Relaxed structures: P21/c SrNb2O6(010) on Fd-3m Ge(110)

1 cell of SrNb2O6(010) on 4 of Ge(110), with [100] along [1-10]; the film is strained by +4.2% and +2.8% in the plane and −3.1% along its normal. The learned potential PET-MAD placed the film on the substrate, for up to three pairs of terminations. DFT then relaxed up to 6 Å on each side of the interface, with the rest of the substrate held and the rest of the film rigid, and the same atoms of each slab alone.

The strained slab of P21/c SrNb2O6(010) alone (28 Nb, 84 O and 14 Sr atoms), relaxed in r2SCAN+rVV10:
126
Lattice="8.0016 0 0 0 11.316 0 0 0 32" pbc="T T F"
O 4.682 10.531 6.75
O 0.918 10.519 6.77
O 1.142 2.315 7.073
O 4.537 2.311 7.122
O 6.765 8.63 7.279
Nb 0.521 8.966 7.812
Nb 4.925 0.78 7.938
Nb 4.662 8.968 7.854
O 6.796 0.662 7.992
Nb 0.95 0.789 7.954
Sr 6.814 5.506 8.012
O 2.794 8.774 7.964
Sr 2.803 3.869 8.103
O 2.746 0.522 8.526
O 0.634 7.066 8.528
O 4.977 7.065 8.516
O 0.608 4.448 9.301
O 5.006 4.431 9.3
O 0.44 9.954 9.309
O 4.974 10.011 9.292
O 0.509 1.568 9.82
O 5.041 1.524 9.86
O 2.832 6.109 9.915
Nb 1.075 6.354 10.342
Nb 4.87 6.389 10.402
Sr 2.741 10.034 10.437
O 2.82 3.179 10.471
O 6.754 6.34 10.538
Nb 4.668 3.159 10.733
Sr 6.766 11.058 10.74
Nb 0.556 3.18 10.789
O 6.782 3.299 11.28
O 4.436 7.989 11.314
O 1.173 7.95 11.362
O 0.975 5.027 11.776
O 4.599 5.039 11.779
O 1.006 10.706 12.074
O 4.538 10.711 12.079
O 1.165 2.333 12.528
O 4.435 2.355 12.578
O 6.78 9.008 12.569
O 6.751 0.703 13.137
Sr 6.785 5.285 13.133
Nb 0.527 8.845 13.091
Nb 4.633 8.829 13.158
Nb 4.928 0.717 13.435
Nb 1.033 0.695 13.499
Sr 2.778 4.257 13.458
O 2.81 8.84 13.456
O 2.781 0.534 14.027
O 5.127 7.187 14.01
O 0.397 7.207 14.06
O 5.024 10.147 14.514
O 0.554 10.153 14.516
O 0.556 4.496 14.783
O 5.023 4.49 14.784
O 0.391 1.553 15.234
O 5.13 1.529 15.286
O 2.781 6.195 15.269
O 2.811 3.178 15.842
Nb 1.034 6.352 15.798
Sr 2.778 9.918 15.841
Nb 4.926 6.375 15.862
Nb 4.634 3.17 16.14
Nb 0.526 3.187 16.207
O 6.75 6.36 16.161
Sr 6.784 10.943 16.163
O 6.78 3.356 16.731
O 4.432 8.013 16.72
O 1.165 7.989 16.771
O 1.008 5.047 17.222
O 4.535 5.054 17.218
O 1.006 10.706 17.488
O 4.538 10.711 17.493
O 1.165 2.333 17.942
O 4.435 2.355 17.992
O 6.78 9.008 17.983
Sr 6.785 5.285 18.547
Nb 0.527 8.845 18.505
O 6.751 0.703 18.551
Nb 4.633 8.829 18.572
Nb 4.928 0.717 18.849
Nb 1.033 0.695 18.913
Sr 2.778 4.257 18.872
O 2.81 8.84 18.87
O 2.781 0.534 19.441
O 5.127 7.187 19.424
O 0.397 7.207 19.474
O 5.024 10.147 19.928
O 0.554 10.153 19.93
O 0.588 4.505 20.219
O 4.969 4.491 20.218
O 0.386 1.594 20.644
O 5.128 1.557 20.689
O 2.779 6.229 20.72
Nb 1.004 6.359 21.22
Nb 4.894 6.384 21.271
Sr 2.795 9.79 21.263
O 2.812 3.207 21.48
O 6.742 6.346 21.523
Nb 4.696 3.158 21.6
Sr 6.821 10.857 21.566
Nb 0.488 3.193 21.656
O 6.732 3.436 22.075
O 4.534 8.017 22.149
O 1.058 7.97 22.188
O 0.954 5.099 22.701
O 4.548 5.127 22.703
O 1.13 10.921 22.669
O 4.567 10.865 22.692
O 0.907 2.493 23.494
O 4.604 2.495 23.503
O 6.821 9.021 23.48
Sr 6.756 5.696 23.904
O 6.768 0.759 24.001
Sr 2.748 4.003 23.977
O 2.77 8.876 24.014
Nb 4.902 0.583 24.132
Nb 0.615 8.754 24.056
Nb 4.643 8.762 24.073
Nb 1.043 0.59 24.17
O 2.8 0.929 24.717
O 0.415 7.231 24.939
O 5.032 7.236 24.898
O 0.657 10.349 25.222
O 4.895 10.335 25.245
